K3LuBr6 (R3)

This crystal was derived from Na3LuCl6 (R3; itself a constructed crystal) by replacing Cl by Br, then replacing Na by K.

The geometry is from r2SCAN (our DFT code, 500 eV cutoff) under symmetry constraints. Single-point runs followed with the hybrid HSE06 (our DFT code) and the hybrid HISS+SOC (our DFT code). Values from PBEsol (our DFT code) follow a separate relaxation.

Computing times, on virtual CPUs of a shared AMD EPYC server
Method | k-points | One run
r2SCAN (our DFT code) | 4×4×4 | 78 s on 1 CPU
PBEsol (our DFT code) | 4×4×4 | 41 s on 1 CPU
rSCAN (VASP) | 4×4×4 | not given
TASK (GPAW) | 4×4×4 | not given
HSE06 (our DFT code) | 3×3×3 | 48 s on 2 CPUs
HISS+SOC (our DFT code) | 3×3×3 | 2.4 min on 6 CPUs
HSE06+BSE (VASP) | 4×4×4 | not given
One run is the wall time to compute the 10-atom cell from scratch, at fixed geometry with those k-points, plus any analysis of its bands, orbitals and charges, which differs between methods. The time of a method with +BSE in its name includes its semilocal bands and screening, but not the run whose gap it borrows.

The formation energy's elemental references include the Br2 molecule. HISS is a doubly range-separated hybrid on PBE, with exact exchange only at middle range.

data_K3LuBr6
_symmetry_space_group_name_H-M 'R3'
_symmetry_Int_Tables_number 146
_cell_length_a 7.985
_cell_length_b 7.985
_cell_length_c 20.315
_cell_angle_alpha 90
_cell_angle_beta 90
_cell_angle_gamma 120
loop_
_atom_site_label
_atom_site_fract_x
_atom_site_fract_y
_atom_site_fract_z
K1 0 0 0.9905
K2 0 0 0.1989
K3 0 0 0.4817
Br1 0.3565 0.0739 0.0995
Br2 0.3025 0.378 0.2764
Lu1 0 0 0.692

K has 6 Br at 3.18 to 3.42 Å; Lu has 6 Br at 2.75 to 2.76 Å.

Band gap (eV): r2SCAN gives 5.28, HSE06 gives 5.78, PBEsol gives 4.55, HISS+SOC gives 6.15
Formation energy (eV/atom): r2SCAN gives −2.152, PBEsol gives −1.921
Volume per atom (Å³): r2SCAN gives 37.39, PBEsol gives 36.51
Mean static permittivity: r2SCAN gives 5.5, PBEsol gives 6.0
Bulk modulus (GPa): PBEsol gives 14
Harmonic-mean electron mass (m_e): r2SCAN gives 0.385, PBEsol gives 0.363

In r2SCAN the gap is direct; the valence edge is mainly Br p. Local-orbital PBEsol+D3 in the program SIESTA has no result, as it relaxes the crystal to another structure.

At 0 K, r2SCAN finds no imaginary vibration at the zone centre.